Relaxed crystal structures

BaGe6 (Cmcm), relaxed in r2SCAN:
{"group": "Cmcm", "cell": {"a": 4.764, "b": 10.838, "c": 12.52}, "sites": [["Ba", "4c", 0, 0.2716, 0.25], ["Ge", "8f", 0, 0.2491, 0.5373], ["Ge", "8f", 0, 0.5558, 0.3527], ["Ge", "8f", 0, 0.0246, 0.5987]]}

BaRh4Ge4 (I4/m), relaxed in r2SCAN:
{"group": "I4/m", "cell": {"a": 8.755, "c": 4.427}, "sites": [["Ba", "2b", 0, 0, 0.5], ["Rh", "8h", 0.3652, 0.8988, 0], ["Ge", "8h", 0.2835, 0.156, 0]]}

BaCo4Ge4 (I4/m), no spin, relaxed in r2SCAN:
{"group": "I4/m", "cell": {"a": 8.246, "c": 4.25}, "sites": [["Ba", "2b", 0, 0, 0.5], ["Co", "8h", 0.3786, 0.8995, 0], ["Ge", "8h", 0.2881, 0.1571, 0]]}

BaIr4Ge4 (I4/m), relaxed in r2SCAN:
{"group": "I4/m", "cell": {"a": 8.952, "c": 4.293}, "sites": [["Ba", "2b", 0, 0, 0.5], ["Ir", "8h", 0.3593, 0.9086, 0], ["Ge", "8h", 0.2757, 0.1602, 0]]}

Ba2Mg14Al3 (R-3m), relaxed in r2SCAN:
{"group": "R-3m", "cell": {"a": 10.36, "c": 15.205}, "sites": [["Ba", "6c", 0, 0, 0.3318], ["Mg", "6c", 0, 0, 0.097], ["Al", "9d", 0.5, 0, 0.5], ["Mg", "18f", 0.2919, 0, 0], ["Mg", "18h", 0.5018, 0.4982, 0.1537]]}

Ba2Mg14Al3 (R-3m), relaxed in PBEsol:
{"group": "R-3m", "cell": {"a": 10.289, "c": 15.13}, "sites": [["Ba", "6c", 0, 0, 0.3303], ["Mg", "6c", 0, 0, 0.0976], ["Al", "9d", 0.5, 0, 0.5], ["Mg", "18f", 0.294, 0, 0], ["Mg", "18h", 0.5011, 0.4989, 0.1531]]}

Ba2Zn15Al2 (R-3m), relaxed in r2SCAN:
{"group": "R-3m", "cell": {"a": 9.259, "c": 13.463}, "sites": [["Ba", "6c", 0, 0, 0.3409], ["Al", "6c", 0, 0, 0.0979], ["Zn", "9d", 0.5, 0, 0.5], ["Zn", "18f", 0.2842, 0, 0], ["Zn", "18h", 0.5003, 0.4997, 0.1592]]}

Ba2Mg15Al2 (R-3m), relaxed in r2SCAN:
{"group": "R-3m", "cell": {"a": 10.475, "c": 15.338}, "sites": [["Ba", "6c", 0, 0, 0.3321], ["Al", "6c", 0, 0, 0.0906], ["Mg", "9d", 0.5, 0, 0.5], ["Mg", "18f", 0.2886, 0, 0], ["Mg", "18h", 0.5018, 0.4982, 0.1556]]}

BaCu4Ge4 (I4/m), no spin, relaxed in r2SCAN:
{"group": "I4/m", "cell": {"a": 9.092, "c": 3.95}, "sites": [["Ba", "2b", 0, 0, 0.5], ["Cu", "8h", 0.379, 0.9302, 0], ["Ge", "8h", 0.2493, 0.1628, 0]]}

BaCu4Al4 (I4/m), no spin, relaxed in r2SCAN:
{"group": "I4/m", "cell": {"a": 8.602, "c": 4.424}, "sites": [["Ba", "2b", 0, 0, 0.5], ["Al", "8h", 0.3825, 0.8997, 0], ["Cu", "8h", 0.2987, 0.1797, 0]]}

BaAu4Al4 (I4/m), no spin, relaxed in r2SCAN:
{"group": "I4/m", "cell": {"a": 8.905, "c": 4.82}, "sites": [["Ba", "2b", 0, 0, 0.5], ["Au", "8h", 0.3799, 0.8812, 0], ["Al", "8h", 0.2947, 0.1596, 0]]}

BaRh4Ge4 (I4/m), no spin, relaxed in r2SCAN:
{"group": "I4/m", "cell": {"a": 9.362, "c": 4.243}, "sites": [["Ba", "2b", 0, 0, 0.5], ["Ge", "8h", 0.3304, 0.9058, 0], ["Rh", "8h", 0.2885, 0.156, 0]]}

BaAu4Ge4 (I4/m), no spin, relaxed in r2SCAN:
{"group": "I4/m", "cell": {"a": 8.895, "c": 5.236}, "sites": [["Ba", "2b", 0, 0, 0.5], ["Ge", "8h", 0.3746, 0.8657, 0], ["Au", "8h", 0.3042, 0.1407, 0]]}

Ba2Ag9Al8 (R-3m), relaxed in r2SCAN:
{"group": "R-3m", "cell": {"a": 9.76, "c": 13.563}, "sites": [["Ba", "6c", 0, 0, 0.3507], ["Al", "6c", 0, 0, 0.0968], ["Ag", "9d", 0.5, 0, 0.5], ["Al", "18f", 0.2821, 0, 0], ["Ag", "18h", 0.5041, 0.4959, 0.1513]]}

BaAu3Al2 (P6/mmm), no spin, relaxed in r2SCAN:
{"group": "P6/mmm", "cell": {"a": 6.207, "c": 3.865}, "sites": [["Ba", "1a", 0, 0, 0], ["Al", "2c", "1/3", "2/3", 0], ["Au", "3g", 0.5, 0, 0.5]]}

Ba2Ag6Al11 (R-3m), relaxed in r2SCAN:
{"group": "R-3m", "cell": {"a": 9.599, "c": 13.816}, "sites": [["Ba", "6c", 0, 0, 0.3431], ["Al", "6c", 0, 0, 0.0967], ["Al", "9d", 0.5, 0, 0.5], ["Al", "18f", 0.287, 0, 0], ["Ag", "18h", 0.5076, 0.4924, 0.1549]]}

Ba2Ag11Al6 (R-3m), no spin, relaxed in r2SCAN:
{"group": "R-3m", "cell": {"a": 9.909, "c": 13.19}, "sites": [["Ba", "6c", 0, 0, 0.3525], ["Ag", "6c", 0, 0, 0.1021], ["Ag", "9d", 0.5, 0, 0.5], ["Al", "18f", 0.2845, 0, 0], ["Ag", "18h", 0.5035, 0.4965, 0.1463]]}

Ba2Ag9Al6Ge2 (R-3m), relaxed in r2SCAN:
{"group": "R-3m", "cell": {"a": 9.915, "c": 13.254}, "sites": [["Ba", "6c", 0, 0, 0.3424], ["Ge", "6c", 0, 0, 0.0949], ["Ag", "9d", 0.5, 0, 0.5], ["Al", "18f", 0.2888, 0, 0], ["Ag", "18h", 0.4996, 0.5004, 0.1508]]}

Ba2Ag9Al8 (R-3m), relaxed in PBEsol:
{"group": "R-3m", "cell": {"a": 9.68, "c": 13.379}, "sites": [["Ba", "6c", 0, 0, 0.352], ["Al", "6c", 0, 0, 0.0986], ["Ag", "9d", 0.5, 0, 0.5], ["Al", "18f", 0.2888, 0, 0], ["Ag", "18h", 0.504, 0.496, 0.151]]}
